Relaxed surfaces of SnTi3O7 (P21/m)

Miller indices refer to the conventional cell with roughly a = 6.5 Å, b = 3.8 Å, c = 10.7 Å, beta = 98.3°. A slab's termination, or an adsorbate's site, needn't be the most stable one. Unless it was free, the lattice is the bulk crystal's, which may come from another functional.

A (100) slab (28 O, 4 Sn and 12 Ti atoms), relaxed in r2SCAN:
44
Lattice="3.7795 0 0 0 10.7487 0 0 0 27.6832" pbc="T T F"
Sn 1.681 7.975 7.097
O 2.622 6.225 7.668
O 2.966 8.957 8.292
O 2.79 3.466 8.769
O 0.959 1.229 8.907
Ti 0.908 2.944 9.145
Ti 2.757 5.444 9.247
O 0.883 5.028 9.592
Ti 2.909 9.044 10.119
O 2.778 7.112 10.21
O 1.003 9.418 10.277
O 2.877 0.259 10.656
Ti 0.963 0.567 10.767
O 0.927 2.648 10.97
O 2.786 4.798 11.49
Ti 0.892 4.439 11.856
O 0.903 6.378 12.163
Ti 2.785 6.832 12.178
O 2.944 8.646 12.183
O 0.973 0.337 12.698
O 0.907 3.965 13.529
Sn 2.483 1.482 13.814
Sn 0.593 9.262 13.818
O 2.797 6.779 14.102
O 2.863 10.406 14.934
O 1.054 2.098 15.448
Ti 0.895 3.911 15.454
O 2.793 4.366 15.468
Ti 2.782 6.305 15.775
O 0.897 5.946 16.141
O 2.817 8.096 16.661
Ti 2.853 10.177 16.864
O 0.987 10.485 16.976
O 2.893 1.325 17.354
O 0.888 3.632 17.421
Ti 1.019 1.699 17.513
O 2.772 5.715 18.039
Ti 0.867 5.3 18.384
Ti 2.798 7.8 18.486
O 2.849 9.515 18.724
O 0.901 7.277 18.862
O 1.076 1.787 19.339
O 0.732 4.519 19.964
Sn 3.571 2.768 20.534
